Relaxed structures from a DFT study of CH2CCHC adsorbed on Ru(0001) precovered with 9.8 O per nm²

They can include metastable forms and reference structures, such as a clean host or a free molecule. Learned potentials proposed many of the starting structures, and made any amorphous part.

A slab (C4H3O10Ru64), relaxed in rev-vdW-DF2 with the first 32 atoms held:
81
Lattice="10.8425 0 0 -5.4212 9.3898 0 0 0 25" pbc="T T F"
Ru 0 1.565 6
Ru 2.711 1.565 6
Ru 5.421 1.565 6
Ru 8.132 1.565 6
Ru -1.355 3.912 6
Ru 1.355 3.912 6
Ru 4.066 3.912 6
Ru 6.777 3.912 6
Ru -2.711 6.26 6
Ru 0 6.26 6
Ru 2.711 6.26 6
Ru 5.421 6.26 6
Ru -4.066 8.607 6
Ru -1.355 8.607 6
Ru 1.355 8.607 6
Ru 4.066 8.607 6
Ru 1.355 0.783 8.138
Ru 4.066 0.783 8.138
Ru 6.777 0.783 8.138
Ru 9.487 0.783 8.138
Ru 0 3.13 8.138
Ru 2.711 3.13 8.138
Ru 5.421 3.13 8.138
Ru 8.132 3.13 8.138
Ru -1.355 5.477 8.138
Ru 1.355 5.477 8.138
Ru 4.066 5.477 8.138
Ru 6.777 5.477 8.138
Ru -2.711 7.825 8.138
Ru 0 7.825 8.138
Ru 2.711 7.825 8.138
Ru 5.421 7.825 8.138
Ru 0.022 1.563 10.237
Ru 1.384 3.904 10.238
Ru 6.758 3.907 10.238
Ru -2.715 6.264 10.241
Ru 0.007 6.272 10.239
Ru -4.051 8.628 10.246
Ru 1.347 8.617 10.23
Ru 2.689 1.58 10.28
Ru 5.434 1.578 10.264
Ru 8.093 1.595 10.295
Ru -1.385 3.909 10.321
Ru 4.059 3.886 10.276
Ru 2.698 6.264 10.291
Ru 5.429 6.259 10.288
Ru -1.357 8.594 10.337
Ru 4.071 8.582 10.25
Ru 9.462 0.791 12.295
Ru 4.069 0.748 12.422
Ru 6.785 0.754 12.396
Ru -0.017 3.136 12.395
Ru 6.809 5.445 12.389
Ru -1.346 5.495 12.402
Ru 1.331 5.451 12.407
Ru 4.062 5.588 12.432
Ru -2.723 7.822 12.422
Ru 0.015 7.817 12.419
Ru 2.8 7.794 12.427
Ru 5.342 7.758 12.433
Ru 1.352 0.758 12.522
Ru 2.711 3.144 12.503
Ru 5.44 3.142 12.474
Ru 8.201 3.052 12.604
C -0.086 1.584 13.634
O -2.704 6.252 13.65
O 1.436 8.588 13.644
O 2.77 1.506 13.707
O 5.447 1.509 13.66
O 1.305 3.948 13.691
O 4.083 4.038 13.658
O 6.798 3.96 13.673
O 0.003 6.264 13.665
O -4.122 8.511 13.673
O 4.063 7.055 13.831
C 9.698 1.254 14.488
C 8.596 2.208 14.536
H 9.757 0.413 15.193
C 7.859 2.406 15.643
H 6.987 3.055 15.682
H 8.147 1.897 16.57

A slab (C4H3O10Ru64), relaxed in rev-vdW-DF2 with the first 32 atoms held:
81
Lattice="10.8425 0 0 -5.4212 9.3898 0 0 0 25" pbc="T T F"
Ru 0 1.565 6
Ru 2.711 1.565 6
Ru 5.421 1.565 6
Ru 8.132 1.565 6
Ru -1.355 3.912 6
Ru 1.355 3.912 6
Ru 4.066 3.912 6
Ru 6.777 3.912 6
Ru -2.711 6.26 6
Ru 0 6.26 6
Ru 2.711 6.26 6
Ru 5.421 6.26 6
Ru -4.066 8.607 6
Ru -1.355 8.607 6
Ru 1.355 8.607 6
Ru 4.066 8.607 6
Ru 1.355 0.783 8.138
Ru 4.066 0.783 8.138
Ru 6.777 0.783 8.138
Ru 9.487 0.783 8.138
Ru 0 3.13 8.138
Ru 2.711 3.13 8.138
Ru 5.421 3.13 8.138
Ru 8.132 3.13 8.138
Ru -1.355 5.477 8.138
Ru 1.355 5.477 8.138
Ru 4.066 5.477 8.138
Ru 6.777 5.477 8.138
Ru -2.711 7.825 8.138
Ru 0 7.825 8.138
Ru 2.711 7.825 8.138
Ru 5.421 7.825 8.138
Ru 1.378 3.909 10.248
Ru -2.709 6.271 10.248
Ru 2.715 6.264 10.23
Ru 4.059 8.601 10.246
Ru -0.017 1.593 10.251
Ru 2.729 1.577 10.273
Ru 5.423 1.58 10.28
Ru 8.123 1.565 10.265
Ru -1.369 3.915 10.255
Ru 4.066 3.903 10.27
Ru 6.775 3.903 10.271
Ru -0.005 6.26 10.328
Ru 5.424 6.258 10.286
Ru -4.048 8.584 10.256
Ru -1.367 8.601 10.274
Ru 1.357 8.61 10.254
Ru 1.251 0.772 12.32
Ru 9.502 0.763 12.333
Ru 0.008 3.148 12.387
Ru -1.341 5.51 12.427
Ru 1.34 5.476 12.434
Ru 4.091 5.504 12.42
Ru 6.758 5.486 12.421
Ru -0.005 7.777 12.42
Ru 2.741 7.797 12.388
Ru 5.391 7.838 12.356
Ru 4.073 0.751 12.504
Ru 6.815 0.764 12.484
Ru 5.415 3.149 12.491
Ru 8.145 3.098 12.493
Ru 2.684 3.098 12.566
Ru -2.764 7.851 12.576
O -1.306 3.922 13.646
O 1.4 8.528 13.642
C 2.608 1.434 13.668
O 8.297 1.465 13.7
O 5.45 1.565 13.7
O 1.274 3.929 13.714
O 4.087 3.989 13.703
O 6.764 3.961 13.683
O -2.731 6.225 13.695
O 2.755 6.287 13.659
O -1.291 8.529 13.723
C -3.991 8.727 14.057
C 1.687 0.699 14.468
C 5.734 7.937 14.501
H 5.945 6.918 14.844
H 4.967 8.448 15.098
H 1.074 1.172 15.243

A slab (C4H3O10Ru64), relaxed in rev-vdW-DF2 with the first 32 atoms held:
81
Lattice="10.8425 0 0 -5.4212 9.3898 0 0 0 25" pbc="T T F"
Ru 0 1.565 6
Ru 2.711 1.565 6
Ru 5.421 1.565 6
Ru 8.132 1.565 6
Ru -1.355 3.912 6
Ru 1.355 3.912 6
Ru 4.066 3.912 6
Ru 6.777 3.912 6
Ru -2.711 6.26 6
Ru 0 6.26 6
Ru 2.711 6.26 6
Ru 5.421 6.26 6
Ru -4.066 8.607 6
Ru -1.355 8.607 6
Ru 1.355 8.607 6
Ru 4.066 8.607 6
Ru 1.355 0.783 8.138
Ru 4.066 0.783 8.138
Ru 6.777 0.783 8.138
Ru 9.487 0.783 8.138
Ru 0 3.13 8.138
Ru 2.711 3.13 8.138
Ru 5.421 3.13 8.138
Ru 8.132 3.13 8.138
Ru -1.355 5.477 8.138
Ru 1.355 5.477 8.138
Ru 4.066 5.477 8.138
Ru 6.777 5.477 8.138
Ru -2.711 7.825 8.138
Ru 0 7.825 8.138
Ru 2.711 7.825 8.138
Ru 5.421 7.825 8.138
Ru -0.017 1.59 10.249
Ru 8.12 1.557 10.245
Ru 4.058 8.608 10.239
Ru 2.734 1.582 10.275
Ru 5.428 1.573 10.266
Ru -1.359 3.925 10.255
Ru 1.373 3.915 10.266
Ru 4.069 3.918 10.257
Ru 6.77 3.902 10.285
Ru -2.697 6.267 10.262
Ru -0.015 6.262 10.304
Ru 2.718 6.251 10.253
Ru 5.41 6.262 10.264
Ru -4.047 8.588 10.253
Ru -1.364 8.597 10.29
Ru 1.344 8.613 10.275
Ru 1.254 0.777 12.315
Ru 9.5 0.769 12.324
Ru 6.744 5.468 12.335
Ru 5.383 7.853 12.342
Ru 0.018 3.113 12.398
Ru 8.117 3.107 12.408
Ru 5.46 3.178 12.432
Ru 4.136 5.503 12.425
Ru 2.765 7.808 12.39
Ru 4.073 0.755 12.499
Ru 6.813 0.79 12.466
Ru -1.398 5.474 12.501
Ru 1.357 5.466 12.52
Ru -0.007 7.811 12.504
Ru 2.702 3.109 12.562
Ru -2.783 7.862 12.611
O -1.39 3.841 13.64
C 2.618 1.449 13.658
O 8.258 1.53 13.658
O 5.482 1.639 13.682
O 1.299 3.862 13.74
O 4.181 3.988 13.702
O -2.886 6.161 13.707
O -0.022 6.249 13.714
O 2.841 6.307 13.678
O 1.454 8.597 13.651
O -1.323 8.598 13.759
C -4.004 8.758 14.066
C 1.687 0.73 14.463
C 5.702 7.983 14.49
H 5.894 6.961 14.834
H 4.932 8.503 15.076
H 1.074 1.221 15.228

A slab (C4H3O10Ru64), relaxed in rev-vdW-DF2 with the first 32 atoms held:
81
Lattice="10.8425 0 0 -5.4212 9.3898 0 0 0 25" pbc="T T F"
Ru 0 1.565 6
Ru 2.711 1.565 6
Ru 5.421 1.565 6
Ru 8.132 1.565 6
Ru -1.355 3.912 6
Ru 1.355 3.912 6
Ru 4.066 3.912 6
Ru 6.777 3.912 6
Ru -2.711 6.26 6
Ru 0 6.26 6
Ru 2.711 6.26 6
Ru 5.421 6.26 6
Ru -4.066 8.607 6
Ru -1.355 8.607 6
Ru 1.355 8.607 6
Ru 4.066 8.607 6
Ru 1.355 0.783 8.138
Ru 4.066 0.783 8.138
Ru 6.777 0.783 8.138
Ru 9.487 0.783 8.138
Ru 0 3.13 8.138
Ru 2.711 3.13 8.138
Ru 5.421 3.13 8.138
Ru 8.132 3.13 8.138
Ru -1.355 5.477 8.138
Ru 1.355 5.477 8.138
Ru 4.066 5.477 8.138
Ru 6.777 5.477 8.138
Ru -2.711 7.825 8.138
Ru 0 7.825 8.138
Ru 2.711 7.825 8.138
Ru 5.421 7.825 8.138
Ru 0.016 1.567 10.227
Ru 1.38 3.906 10.221
Ru 4.064 3.891 10.247
Ru 6.754 3.902 10.239
Ru -4.044 8.612 10.238
Ru 2.695 1.583 10.328
Ru 5.429 1.588 10.264
Ru 8.093 1.598 10.293
Ru -1.377 3.902 10.322
Ru -2.713 6.279 10.259
Ru 0.003 6.28 10.257
Ru 2.7 6.263 10.29
Ru 5.424 6.258 10.28
Ru -1.361 8.587 10.286
Ru 1.339 8.617 10.256
Ru 4.073 8.588 10.258
Ru 9.465 0.801 12.294
Ru 4.042 0.793 12.429
Ru 6.805 0.764 12.414
Ru 0.012 3.13 12.378
Ru 2.71 3.142 12.422
Ru -1.347 5.463 12.425
Ru 1.325 5.466 12.405
Ru 6.809 5.451 12.383
Ru 4.059 5.576 12.435
Ru 2.807 7.794 12.428
Ru 5.341 7.76 12.432
Ru 1.353 0.764 12.457
Ru 5.409 3.135 12.462
Ru -2.749 7.825 12.485
Ru 0.03 7.803 12.504
Ru 8.21 3.061 12.584
C -0.017 1.585 13.63
O 6.778 3.944 13.643
O 5.422 1.549 13.655
O 1.351 3.915 13.663
O 4.039 3.989 13.65
O -2.731 6.203 13.667
O 0.019 6.198 13.698
O -4.164 8.574 13.68
O 1.498 8.608 13.666
O -1.386 8.654 13.674
O 4.068 7.047 13.827
C 9.744 1.28 14.472
C 8.662 2.259 14.522
H 9.784 0.443 15.182
C 7.968 2.512 15.646
H 7.112 3.182 15.689
H 8.277 2.032 16.581

A slab (C4H3O10Ru64), relaxed in rev-vdW-DF2 with the first 32 atoms held:
81
Lattice="10.8425 0 0 -5.4212 9.3898 0 0 0 25" pbc="T T F"
Ru 0 1.565 6
Ru 2.711 1.565 6
Ru 5.421 1.565 6
Ru 8.132 1.565 6
Ru -1.355 3.912 6
Ru 1.355 3.912 6
Ru 4.066 3.912 6
Ru 6.777 3.912 6
Ru -2.711 6.26 6
Ru 0 6.26 6
Ru 2.711 6.26 6
Ru 5.421 6.26 6
Ru -4.066 8.607 6
Ru -1.355 8.607 6
Ru 1.355 8.607 6
Ru 4.066 8.607 6
Ru 1.355 0.783 8.138
Ru 4.066 0.783 8.138
Ru 6.777 0.783 8.138
Ru 9.487 0.783 8.138
Ru 0 3.13 8.138
Ru 2.711 3.13 8.138
Ru 5.421 3.13 8.138
Ru 8.132 3.13 8.138
Ru -1.355 5.477 8.138
Ru 1.355 5.477 8.138
Ru 4.066 5.477 8.138
Ru 6.777 5.477 8.138
Ru -2.711 7.825 8.138
Ru 0 7.825 8.138
Ru 2.711 7.825 8.138
Ru 5.421 7.825 8.138
Ru 0.014 1.567 10.241
Ru 5.425 1.564 10.241
Ru 1.366 3.925 10.238
Ru 6.772 3.925 10.233
Ru 1.362 8.613 10.233
Ru 2.701 1.563 10.26
Ru 8.104 1.599 10.297
Ru -1.385 3.911 10.312
Ru 4.059 3.917 10.327
Ru -2.722 6.248 10.265
Ru 0.01 6.247 10.256
Ru 2.695 6.255 10.264
Ru 5.428 6.257 10.258
Ru -4.068 8.622 10.253
Ru -1.361 8.613 10.331
Ru 4.067 8.59 10.289
Ru 9.453 0.773 12.318
Ru 6.789 0.74 12.398
Ru 4.067 0.778 12.4
Ru -0.01 3.138 12.403
Ru 2.731 3.14 12.445
Ru 5.427 3.128 12.398
Ru -1.35 5.477 12.407
Ru 4.064 5.464 12.41
Ru -2.693 7.84 12.434
Ru -0.011 7.832 12.429
Ru 5.411 7.827 12.422
Ru 2.728 7.856 12.421
Ru 1.352 0.75 12.522
Ru 1.354 5.45 12.479
Ru 6.779 5.447 12.462
Ru 8.199 3.056 12.612
C -0.079 1.581 13.637
O 5.435 1.556 13.632
O 2.785 1.568 13.684
O 1.35 3.885 13.697
O 6.747 3.89 13.671
O -2.667 6.25 13.656
O 5.374 6.245 13.656
O -0.041 6.259 13.668
O 2.763 6.271 13.658
O -4.071 8.553 13.71
O 1.389 8.626 13.685
C 9.714 1.271 14.509
C 8.623 2.237 14.549
H 9.774 0.446 15.231
C 7.916 2.472 15.669
H 7.06 3.141 15.716
H 8.219 1.98 16.6

A slab (O10Ru64), relaxed in rev-vdW-DF2 with the first 32 atoms held:
74
Lattice="10.8425 0 0 -5.4212 9.3898 0 0 0 25" pbc="T T F"
Ru 0 1.565 6
Ru 2.711 1.565 6
Ru 5.421 1.565 6
Ru 8.132 1.565 6
Ru -1.355 3.912 6
Ru 1.355 3.912 6
Ru 4.066 3.912 6
Ru 6.777 3.912 6
Ru -2.711 6.26 6
Ru 0 6.26 6
Ru 2.711 6.26 6
Ru 5.421 6.26 6
Ru -4.066 8.607 6
Ru -1.355 8.607 6
Ru 1.355 8.607 6
Ru 4.066 8.607 6
Ru 1.355 0.783 8.138
Ru 4.066 0.783 8.138
Ru 6.777 0.783 8.138
Ru 9.487 0.783 8.138
Ru 0 3.13 8.138
Ru 2.711 3.13 8.138
Ru 5.421 3.13 8.138
Ru 8.132 3.13 8.138
Ru -1.355 5.477 8.138
Ru 1.355 5.477 8.138
Ru 4.066 5.477 8.138
Ru 6.777 5.477 8.138
Ru -2.711 7.825 8.138
Ru 0 7.825 8.138
Ru 2.711 7.825 8.138
Ru 5.421 7.825 8.138
Ru 1.355 3.912 10.246
Ru -2.717 6.277 10.245
Ru 2.711 6.261 10.246
Ru -1.373 8.604 10.245
Ru -0.002 1.574 10.275
Ru 2.71 1.566 10.283
Ru 5.423 1.574 10.276
Ru 8.124 1.569 10.26
Ru -1.357 3.908 10.264
Ru 4.078 3.906 10.258
Ru 6.77 3.906 10.277
Ru -0.008 6.264 10.34
Ru 5.419 6.259 10.282
Ru -4.058 8.603 10.263
Ru 1.359 8.611 10.264
Ru 4.056 8.605 10.275
Ru 1.32 0.757 12.324
Ru 5.426 7.867 12.323
Ru 9.565 0.737 12.386
Ru 4.029 0.788 12.421
Ru 0.028 3.113 12.405
Ru 2.703 3.091 12.426
Ru -1.336 5.493 12.425
Ru 1.34 5.485 12.436
Ru 4.096 5.502 12.425
Ru 6.753 5.506 12.421
Ru -0.004 7.799 12.425
Ru 2.74 7.809 12.406
Ru -2.76 7.853 12.419
Ru 6.807 0.762 12.488
Ru 5.404 3.14 12.479
Ru 8.164 3.113 12.489
O -2.749 6.308 13.649
O -1.417 8.617 13.649
O 8.295 1.47 13.668
O 5.37 1.552 13.671
O -1.28 3.921 13.661
O 1.358 3.854 13.66
O 4.041 3.926 13.666
O 6.762 3.962 13.671
O 2.762 6.286 13.659
O 1.384 8.537 13.661
